Relaxed structures: Pd3In2As

Films of Pd3In2As were cut with (010) or (100) faces. Each has the bulk's composition, and bare surfaces. Indices refer to the conventional cell of the ordered crystal (Cmc21). The in-plane lattice was held at the bulk's, and all atoms relaxed.

The (010) surface of Pd3In2As (Cmc21), 10.2 Å film, relaxed in PBEsol:
36
Lattice="11.5695 0 0 0 5.6019 0 0 0 22.6105" pbc="T T F"
As 0 1.442 6.463
In 3.658 1.442 7.148
In 7.911 1.442 7.148
Pd 1.446 0.047 7.899
Pd 10.123 0.047 7.899
Pd 1.445 2.833 7.904
Pd 10.124 2.833 7.904
Pd 5.785 0.022 7.964
Pd 5.785 2.854 7.975
In 3.617 4.242 8.89
In 7.953 4.242 8.89
As 0 4.244 9.288
As 5.785 1.43 9.965
In 2.1 1.435 10.223
In 9.469 1.435 10.223
Pd 0 0.038 11.309
Pd 4.227 0.035 11.31
Pd 7.342 0.035 11.31
Pd 0 2.839 11.301
Pd 4.227 2.836 11.3
Pd 7.342 2.836 11.3
In 2.1 4.236 12.388
In 9.469 4.236 12.388
As 5.785 4.231 12.645
As 0 1.443 13.322
In 3.617 1.441 13.72
In 7.953 1.441 13.72
Pd 5.785 0.053 14.635
Pd 5.785 2.822 14.647
Pd 1.445 0.032 14.706
Pd 10.124 0.032 14.706
Pd 1.446 2.848 14.712
Pd 10.123 2.848 14.712
In 3.658 4.243 15.462
In 7.911 4.243 15.462
As 0 4.243 16.147

The (100) surface of Pd3In2As (Cmc21), 11.6 Å film, relaxed in PBEsol:
24
Lattice="5.6019 0 0 0 6.8239 0 0 0 23.0791" pbc="T T F"
In 4.235 2.187 6.521
In 1.434 4.636 6.521
Pd 0.039 0.004 7.21
Pd 2.84 6.82 7.21
As 1.443 1.383 8.629
Pd 0.037 3.407 8.622
Pd 2.838 3.417 8.622
As 4.244 5.441 8.629
Pd 0.039 0.002 10.219
Pd 2.84 6.821 10.219
In 4.239 2.324 10.767
In 1.438 4.5 10.767
In 1.438 1.088 12.312
In 4.239 5.736 12.312
Pd 0.039 3.414 12.86
Pd 2.84 3.41 12.86
Pd 2.838 0.005 14.457
As 4.244 2.029 14.45
As 1.443 4.795 14.45
Pd 0.037 6.819 14.457
Pd 0.039 3.416 15.869
Pd 2.84 3.408 15.869
In 1.434 1.225 16.558
In 4.235 5.599 16.558
